Relaxed structures: P63/mmc YCuO2(10-10) on I-42d SiO2(110)

2 cells of YCuO2(10-10) on 3 of SiO2(110), with [1-210] along [1-10]; the film is strained by −1.8% and −3.5% in the plane and +2.4% along its normal. The learned potential PET-MAD placed the film on the substrate, for up to three pairs of terminations. DFT then relaxed up to 6 Å on each side of the interface, with the rest of the substrate held and the rest of the film rigid, and the same atoms of each slab alone.

The strained slab of P63/mmc YCuO2(10-10) alone (24 Cu, 48 O and 24 Y atoms), relaxed in r2SCAN+rVV10:
96
Lattice="4.7502 5.0174 0 -10.3247 5.0174 0 0 0 30.72" pbc="T T F"
O -2.444 2.447 6.545
O -10.161 5.006 6.544
O -0.069 4.956 6.545
O -7.786 7.514 6.544
Cu -1.14 1.218 6.56
Cu 1.235 3.726 6.56
Y -1.805 4.22 7.587
Y -8.426 5.742 7.588
Y 0.57 6.729 7.587
Y -6.051 8.251 7.588
O -3.832 3.761 8.592
O -6.4 6.202 8.594
O -1.457 6.269 8.592
O -4.025 8.711 8.594
Cu -5.116 4.982 8.657
Cu -2.741 7.491 8.657
Cu 0.046 2.473 9.678
O -1.243 3.687 9.653
Cu 2.421 4.982 9.678
O 1.132 6.196 9.653
O -8.99 6.276 9.653
O -6.615 8.785 9.653
Y -3.167 3.13 10.676
Y -0.792 5.638 10.676
Y -7.067 6.833 10.677
Y -4.692 9.342 10.677
O -5.025 2.509 11.748
Cu -6.303 3.728 11.739
O -7.584 4.944 11.748
O -2.649 5.018 11.748
Cu -3.928 6.236 11.739
O -5.209 7.453 11.748
Cu -1.14 1.22 12.743
O -2.434 2.43 12.735
Cu 1.235 3.728 12.743
O -0.059 4.938 12.735
O -10.175 5.023 12.737
O -7.8 7.531 12.737
Y -1.941 4.352 13.795
Y -8.291 5.607 13.795
Y 0.434 6.861 13.795
Y -5.916 8.116 13.795
Cu -5.115 4.984 14.847
Cu -2.74 7.493 14.847
O -3.826 3.769 14.854
O -6.409 6.194 14.855
O -1.451 6.278 14.854
O -4.034 8.703 14.855
Cu 0.047 2.474 15.865
O -1.247 3.684 15.856
Cu 2.423 4.983 15.865
O 1.129 6.193 15.856
O -8.988 6.277 15.858
O -6.612 8.786 15.858
Y -3.128 3.098 16.916
Y -0.753 5.606 16.916
Y -7.103 6.861 16.916
Y -4.728 9.37 16.916
O -5.013 2.515 17.975
Cu -6.303 3.73 17.968
O -7.597 4.94 17.976
O -2.638 5.024 17.975
Cu -3.928 6.239 17.968
O -5.222 7.449 17.976
Cu -1.14 1.22 18.986
O -2.434 2.43 18.977
Cu 1.235 3.728 18.986
O -0.059 4.938 18.977
O -10.175 5.023 18.979
O -7.8 7.531 18.979
Y -1.914 4.32 20.043
Y -8.317 5.638 20.043
Y 0.461 6.829 20.043
Y -5.942 8.147 20.043
Cu -5.114 4.984 21.047
Cu -2.739 7.493 21.047
O -3.833 3.758 21.069
O -6.401 6.203 21.068
O -1.458 6.267 21.069
O -4.026 8.712 21.068
Cu 0.05 2.477 22.046
Cu 2.425 4.986 22.046
O -1.247 3.689 22.123
O 1.128 6.198 22.123
O -8.986 6.272 22.123
O -6.611 8.781 22.123
Y -3.262 3.22 23.136
Y -0.887 5.729 23.136
Y -6.969 6.739 23.136
Y -4.594 9.248 23.136
O -5.001 2.487 24.183
Cu -6.299 3.729 24.168
O -7.605 4.963 24.179
O -2.626 4.995 24.183
Cu -3.924 6.238 24.168
O -5.23 7.471 24.179
